Relaxed structures from a DFT study of the asymmetric 52.2° grain boundary (3 -4 0)/(2 -11 10) (Σ75) in fluorite CoSi2

They can include metastable forms and reference structures, such as a clean host or a free molecule. Learned potentials proposed many of the starting structures, and made any amorphous part.

A form of the boundary (174 Co and 348 Si atoms), relaxed in r2SCAN:
522
Lattice="13.552 0 0.0028 3.1274 15.637 0.0011 -4.8314 7.2556 31.1271" pbc="T T T"
Co 8.34 7.818 0
Co 9.398 13.063 0.084
Si 5.713 4.227 0.231
Si 6.242 6.881 0.241
Si 5.206 1.656 0.289
Si 6.783 9.511 0.327
Si 7.819 14.719 0.303
Si 7.305 12.133 0.351
Co 3.615 3.3 0.507
Co 4.689 8.566 0.489
Co 5.731 13.796 0.6
Si 1.553 2.342 0.846
Si 2.073 4.971 0.762
Si 2.602 7.638 0.755
Si 3.125 10.252 0.769
Si 3.641 12.83 0.775
Si 4.171 15.461 0.854
Co 13.561 4.028 1.138
Co 14.602 9.302 1.073
Co 15.643 14.492 1.077
Si 10.934 0.499 1.28
Si 11.471 3.078 1.274
Si 12.008 5.699 1.318
Si 12.514 8.368 1.342
Si 13.034 10.967 1.356
Si 13.555 13.556 1.364
Co 9.904 4.752 1.501
Co 10.936 10.053 1.602
Co 11.969 15.206 1.581
Si 7.283 1.242 1.812
Si 7.802 3.838 1.766
Si 8.322 6.399 1.77
Si 8.856 9.131 1.813
Si 9.388 11.729 1.964
Si 9.892 14.275 1.971
Co 6.232 5.499 2.076
Co 7.305 10.785 2.217
Co 8.326 15.949 2.179
Si 4.147 4.594 2.326
Si 4.67 7.191 2.328
Si 5.193 9.844 2.338
Si 3.632 1.977 2.382
Si 5.726 12.44 2.459
Si 6.25 14.999 2.491
Co 2.582 6.262 2.572
Co 3.628 11.496 2.643
Co 1.568 1.024 2.823
Si 1.034 7.933 2.911
Si 0.055 2.716 2.995
Si 0.539 5.287 2.987
Si 1.537 10.522 2.953
Si 2.077 13.158 2.982
Si 2.634 15.666 2.993
Co 11.51 1.711 3.142
Co 12.525 6.978 3.187
Co 13.538 12.197 3.239
Si 9.909 3.36 3.308
Si 10.441 6.057 3.291
Si 9.385 0.817 3.418
Si 10.939 8.638 3.4
Si 11.96 13.859 3.447
Si 11.441 11.266 3.488
Co 7.814 2.511 3.649
Co 8.823 7.711 3.573
Si 6.256 4.187 3.927
Si 6.729 6.798 3.862
Si 5.737 1.593 4.001
Si 7.275 9.39 4.002
Co 9.866 12.949 3.958
Si 7.8 11.932 4.137
Si 8.333 14.679 4.071
Co 4.15 3.28 4.19
Co 5.173 8.488 4.165
Si 2.623 4.932 4.404
Si 3.097 7.515 4.424
Co 6.283 13.645 4.399
Si 3.567 10.129 4.498
Si 4.149 12.716 4.503
Si 2.08 2.251 4.685
Si 4.718 15.326 4.736
Co 1.496 9.125 4.834
Si 12.067 2.94 4.934
Si 12.564 5.656 5.002
Co 2.606 14.354 4.999
Si 14.585 16.023 5.016
Co 0.634 3.986 5.073
Co 10.505 4.622 5.097
Si 12.983 8.174 5.121
Si 13.495 10.801 5.073
Si 14.052 13.398 5.08
Si 8.879 6.195 5.193
Co 11.406 9.837 5.292
Co 12.453 15.098 5.309
Si 9.324 8.944 5.418
Si 8.333 3.742 5.462
Si 10.956 16.823 5.517
Si 9.786 11.497 5.719
Si 10.279 14.299 5.765
Co 6.823 5.514 5.871
Si 5.241 7.137 5.94
Si 4.149 2.058 5.978
Si 4.736 4.492 6.034
Si 5.643 9.731 5.979
Co 8.856 16.041 5.961
Si 6.167 12.197 6.137
Co 7.792 10.483 6.201
Si 6.909 14.753 6.24
Co 3.104 6.14 6.265
Co 4.045 11.404 6.373
Si 1.472 7.765 6.684
Si 1.954 10.32 6.693
Co 12.063 1.693 6.811
Si 10.353 3.243 6.828
Si 2.368 12.928 6.773
Si 3.15 15.615 6.834
Co 5.367 16.4 6.843
Si 0.617 2.502 6.879
Co 12.438 4.219 6.867
Si 10.669 5.875 6.929
Co 8.826 7.378 7.022
Si 11.179 8.368 7.022
Si 12.444 13.689 6.972
Co 12.839 6.776 7.068
Si 11.787 11.131 7.084
Co 13.884 11.963 7.062
Si 13.099 16.372 7.052
Si 1.046 5.207 7.238
Co 8.332 2.427 7.366
Si 6.758 4.033 7.609
Co 5.896 8.448 7.825
Si 6.969 6.472 7.946
Si 3.856 7.503 7.9
Si 7.414 16.429 7.932
Co 4.76 3.064 8.048
Si 4.191 9.932 8.048
Co 8.852 14.681 7.98
Si 3.425 4.965 8.077
Si 7.446 12.915 8.061
Co 9.419 11.749 8.167
Si 9.711 17.042 8.194
Si 8.335 9.501 8.318
Si 4.144 12.443 8.403
Si 10.681 13.596 8.586
Co 10.652 4.396 8.808
Co 2.076 8.837 8.792
Si 12.226 2.69 8.942
Si 9.162 6.062 8.872
Co 10.083 8.101 8.981
Si 10.937 10.085 8.955
Si 0.379 10.612 8.977
Si 13.498 14.086 9.037
Si 4.87 15.082 9.01
Co 14.32 16.205 8.983
Si 9.757 2.246 9.051
Si 11.709 6.461 9.103
Si 0.609 6.98 9.064
Si 2.414 14.711 9.09
Co 1.712 12.594 9.18
Si 1.225 2.88 9.308
Co 6.008 16.964 9.535
Co 1.852 5.066 9.595
Co 5.927 13.161 9.732
Si 2.796 10.752 9.8
Si 3.048 6.936 9.923
Si 7.394 14.983 9.89
Si 3.59 3.411 9.955
Si 5.867 7.424 10.006
Si 6.222 3.589 10.065
Co 7.338 5.626 10.101
Co 6.898 9.433 10.123
Si 5.338 11 10.076
Si 7.926 11.467 10.069
Co 10.99 17.596 10.142
Si 10.031 15.452 10.161
Si 8.99 4.09 10.511
Si 8.429 7.793 10.508
Si 10.596 11.914 10.485
Co 11.73 13.904 10.533
Si 12.703 15.966 10.641
Co 12.341 10.326 10.705
Si 13.397 12.336 10.84
Si 11.692 4.507 10.864
Si 11.248 8.255 10.855
Co -0.301 2.786 11.012
Co -0.672 6.562 10.971
Si 0.278 8.656 10.988
Si 1.836 16.351 11
Co 3.526 14.678 11.092
Si 4.435 16.771 11.279
Si 2.359 12.673 11.358
Si 0.65 4.793 11.459
Si 2.803 8.892 11.512
Si 3.205 5.171 11.698
Co 4.309 7.192 11.698
Co 3.807 10.881 11.737
Si 4.837 12.909 11.723
Si 6.954 17.065 11.666
Co 4.79 3.527 11.822
Si 7.387 13.35 11.833
Si 5.905 5.543 11.933
Si 5.398 9.227 11.887
Co 8.498 15.374 11.855
Si 9.533 17.474 11.994
Si 7.985 9.68 12.143
Co 9.01 11.748 12.07
Si 10.13 13.782 12.238
Si 8.478 5.956 12.267
Si 12.153 17.879 12.333
Co 9.59 8.021 12.426
Si 10.644 10.117 12.441
Co 10.088 4.316 12.489
Si 12.716 14.184 12.615
Co 13.772 16.245 12.637
Si 11.181 6.36 12.66
Si -0.312 10.498 12.836
Si 1.255 18.292 12.765
Co 0.75 12.557 12.919
Si 1.819 14.607 12.897
Si 0.194 6.726 13.11
Co 1.215 8.771 13.083
Si 3.832 18.593 13.152
Si 2.215 10.831 13.316
Si 4.389 14.926 13.289
Co 1.722 5.026 13.402
Co 5.416 16.955 13.366
Si 2.775 7.084 13.465
Si 3.3 3.366 13.57
Co 5.939 13.243 13.611
Si 6.985 15.291 13.637
Si 4.915 11.175 13.672
Si 5.904 3.761 13.838
Si 5.379 7.46 13.758
Si 7.498 11.573 13.834
Co 6.465 9.503 13.855
Si 9.56 15.679 13.933
Co 6.962 5.807 13.97
Co 10.616 17.73 14.003
Si 8.027 7.852 14.119
Si 10.096 11.984 14.144
Si 8.545 4.15 14.212
Co 11.144 14.035 14.279
Si 12.199 16.083 14.34
Si 10.612 8.253 14.473
Co 11.657 10.318 14.481
Si 11.12 4.529 14.577
Si 12.711 12.368 14.584
Co -1.389 6.578 14.738
Si 1.239 16.47 14.71
Si -0.342 8.637 14.804
Co 2.283 18.51 14.835
Co 2.805 14.809 14.941
Si 1.761 12.753 14.979
Si 0.175 4.923 15.071
Si 3.858 16.846 15.104
Si 2.262 9.004 15.173
Co 3.294 11.07 15.297
Si 4.344 13.13 15.272
Si 2.789 5.293 15.406
Si 6.446 17.211 15.44
Co 3.823 7.337 15.468
Si 4.863 9.382 15.515
Co 4.363 3.628 15.564
Si 6.992 13.512 15.613
Si 5.409 5.682 15.688
Co 8.032 15.556 15.659
Si 9.066 17.601 15.722
Co 8.56 11.824 15.831
Si 7.51 9.764 15.856
Si 7.996 6.047 16.024
Si 9.592 13.889 15.954
Si 10.093 10.141 16.149
Si 11.679 17.971 16.057
Co 9.049 8.084 16.187
Co 9.572 4.384 16.293
Si 12.196 14.256 16.324
Si 10.615 6.424 16.418
Co 13.243 16.315 16.39
Si -0.857 10.525 16.544
Co 0.198 12.576 16.646
Si 0.735 18.364 16.551
Si 1.243 14.641 16.655
Si -0.345 6.811 16.788
Co 0.71 8.859 16.849
Si 3.31 18.744 16.916
Si 1.758 10.909 16.984
Si 3.827 15.042 17.009
Co 1.238 5.163 17.125
Si 2.294 7.215 17.195
Co 4.892 17.086 17.158
Si 4.356 11.32 17.294
Co 5.389 13.39 17.273
Si 5.95 19.132 17.29
Si 6.475 15.434 17.37
Si 4.869 7.603 17.491
Co 5.916 9.65 17.516
Si 6.94 11.719 17.456
Si 8.554 19.527 17.558
Si 9.08 15.81 17.663
Co 10.132 17.868 17.726
Co 6.439 5.938 17.762
Si 7.465 7.968 17.839
Si 9.64 12.063 17.812
Si 8.022 4.301 17.976
Co 10.639 14.123 18.045
Si 11.66 16.168 18.018
Si 10.035 8.286 18.231
Co 11.105 10.337 18.209
Si 12.167 12.395 18.292
Si 10.6 4.602 18.362
Co -1.918 6.648 18.491
Si -0.862 8.709 18.513
Si 0.673 16.534 18.468
Co 1.766 18.577 18.639
Si 1.211 12.776 18.687
Co 2.264 14.873 18.702
Si -0.299 5.015 18.795
Si 1.724 9.111 18.89
Si 3.377 16.938 18.861
Si 3.869 13.213 18.984
Si 2.321 5.419 19.134
Co 2.844 11.145 19.058
Si 6.457 13.667 19.241
Si 5.949 17.35 19.195
Co 3.356 7.519 19.273
Si 4.467 9.544 19.294
Co 7.065 19.367 19.305
Si 7.017 9.984 19.405
Co 8.047 12.013 19.391
Co 7.545 15.701 19.43
Si 8.65 17.722 19.43
Si 4.9 5.829 19.462
Si 9.051 14.002 19.616
Si 11.205 18.101 19.668
Si 7.419 6.123 19.849
Si 9.496 10.22 19.77
Co 8.329 8.216 20.036
Si 10.018 6.543 20.128
Si 11.576 14.238 20.14
Co 12.156 20.108 20.116
Co 12.526 16.332 20.157
Si -1.543 10.558 20.288
Si 0.607 14.639 20.272
Si 0.162 18.387 20.264
Co -0.487 12.567 20.423
Si -0.848 6.927 20.486
Co 0.125 8.99 20.595
Si 1.259 10.979 20.643
Si 3.426 15.101 20.62
Si 2.865 18.804 20.617
Co 0.865 5.297 20.986
Si 1.823 7.442 20.967
Co 4.956 13.461 21.005
Co 4.516 17.268 21.027
Si 3.928 11.426 21.059
Si 6.516 11.894 21.052
Si 5.988 15.47 21.122
Si 5.632 19.304 21.062
Si 4.461 7.91 21.238
Si 8.807 15.957 21.205
Si 8.264 19.482 21.173
Si 9.059 12.142 21.328
Co 5.928 9.733 21.396
Co 10.003 17.827 21.533
Co 5.847 5.93 21.593
Si 10.63 20.014 21.82
Co 10.142 10.299 21.948
Si 9.44 8.183 22.038
Si 0.145 16.433 22.025
Co -2.465 6.689 22.145
Si 6.984 7.812 22.118
Si -1.643 8.808 22.091
Co 1.771 14.793 22.147
Si 11.246 15.914 22.064
Si 2.097 20.647 22.077
Si 11.475 12.282 22.151
Si 0.917 12.809 22.173
Si -0.371 20.204 22.185
Co 9.779 14.056 22.335
Si 2.692 16.831 22.255
Co 1.202 18.498 22.32
Si 1.174 9.297 22.542
Si 7.711 10.451 22.725
Si 3.52 13.393 22.809
Si 2.144 5.852 22.934
Co 2.436 11.144 22.961
Co 3.003 8.213 23.148
Si 4.409 9.978 23.067
Si 7.663 12.961 23.08
Si 8.429 17.929 23.051
Co 7.094 19.83 23.08
Si 4.44 6.464 23.196
Si 7.998 15.391 23.228
Si 4.885 16.422 23.182
Co 5.959 14.446 23.303
Si 5.097 18.86 23.519
Co 3.523 20.466 23.762
Si 10.808 17.687 23.89
Si 0.068 11.763 24.044
Si -1.244 6.522 24.076
Co -2.029 10.93 24.066
Si 0.675 14.525 24.106
Co 3.029 15.516 24.105
Co -0.985 16.118 24.06
Si -0.59 9.204 24.156
Si 1.185 17.018 24.199
Si 11.238 20.392 24.249
Co 6.487 6.493 24.285
Si 8.704 7.278 24.294
Co -0.583 18.675 24.261
Si 1.501 19.65 24.3
Co -0.209 21.2 24.317
Si 9.486 9.965 24.355
Si 9.901 12.574 24.435
Si 10.382 15.128 24.444
Co 7.809 11.489 24.754
Si 4.945 8.14 24.888
Co 4.063 12.411 24.926
Co 8.75 16.754 24.863
Si 5.688 10.697 24.991
Si 6.211 13.162 25.148
Si 7.119 18.401 25.094
Co 2.999 6.853 25.167
Si 6.613 15.757 25.188
Si 7.706 20.835 25.15
Co 5.032 17.379 25.257
Si 1.575 8.594 25.363
Si 2.068 11.397 25.408
Si 0.898 6.07 25.611
Si 2.53 13.949 25.71
Si 3.521 19.151 25.666
Co -0.599 7.796 25.819
Co 0.448 13.056 25.836
Si 2.975 16.698 25.934
Si -2.197 9.496 26.048
Si -1.129 14.719 26.007
Co 1.349 18.271 26.031
Si -2.731 6.871 26.112
Co 9.248 8.54 26.129
Si -1.641 12.093 26.055
Si -0.709 17.237 26.126
Co 11.22 18.908 26.055
Si -0.213 19.954 26.194
Co 10.358 13.768 26.293
Si 7.136 7.568 26.392
Si 9.774 20.642 26.443
Si 7.706 10.177 26.625
Si 8.287 12.765 26.629
Co 5.571 9.248 26.729
Si 8.758 15.378 26.704
Si 9.232 17.961 26.724
Co 7.704 19.613 26.938
Si 4.055 10.962 26.991
Co 6.681 14.406 26.963
Si 3.522 8.214 27.057
Si 4.58 13.503 27.126
Si 6.118 21.301 27.127
Co 1.989 9.945 27.17
Si 5.598 18.706 27.201
Si 5.126 16.095 27.266
Co 4.04 20.383 27.478
Si 0.414 11.628 27.64
Co 3.031 15.182 27.555
Si -0.106 9.035 27.681
Si 0.915 14.255 27.728
Si 2.469 22.077 27.71
Si 1.413 16.837 27.836
Si 1.945 19.533 27.819
Co -1.683 10.696 27.889
Co -0.671 15.916 27.941
Co 0.344 21.183 27.986
Si 9.22 7.227 28.135
Si 9.777 9.735 28.146
Si 11.316 17.606 28.141
Si 11.799 20.177 28.133
Si 10.317 12.372 28.175
Si 10.82 14.961 28.217
Co 10.286 21.87 28.305
Co 8.226 11.398 28.485
Si 5.604 7.895 28.637
Co 9.273 16.631 28.556
Si 6.128 10.453 28.669
Si 8.222 20.917 28.745
Si 6.661 13.05 28.79
Si 7.185 15.703 28.8
Si 7.707 18.3 28.802
Co 3.528 6.945 28.949
Co 4.549 12.108 28.911
Co 5.623 17.395 29.052
Si 1.962 8.618 29.157
Si 2.466 11.164 29.164
Si 2.998 13.763 29.315
Si 4.572 21.652 29.316
Si 3.533 16.494 29.358
Si 4.053 19.055 29.362
Co -0.115 7.687 29.547
Co 0.918 12.841 29.526
Co 1.951 18.142 29.627
Si -1.701 9.338 29.763
Si -1.179 11.927 29.772
Si -0.66 14.526 29.786
Si -0.153 17.195 29.81
Si 0.921 22.395 29.848
Si 0.383 19.816 29.854
Co -1.706 18.865 29.99
Co -3.789 8.402 30.051
Co -2.748 13.592 30.055
Si 7.683 7.433 30.274
Si 10.301 20.551 30.282
Si 8.213 10.064 30.353
Si 8.73 12.642 30.359
Si 9.252 15.256 30.372
Si 9.782 17.923 30.365
Co 6.123 9.097 30.528
Co 7.165 14.327 30.638
Co 8.24 19.594 30.621
Si 4.036 8.175 30.825
Si 4.549 10.76 30.777
Si 5.071 13.383 30.801
Si 6.649 21.237 30.839
Si 5.613 16.012 30.887
Si 6.142 18.666 30.897
Co 2.457 9.83 31.043
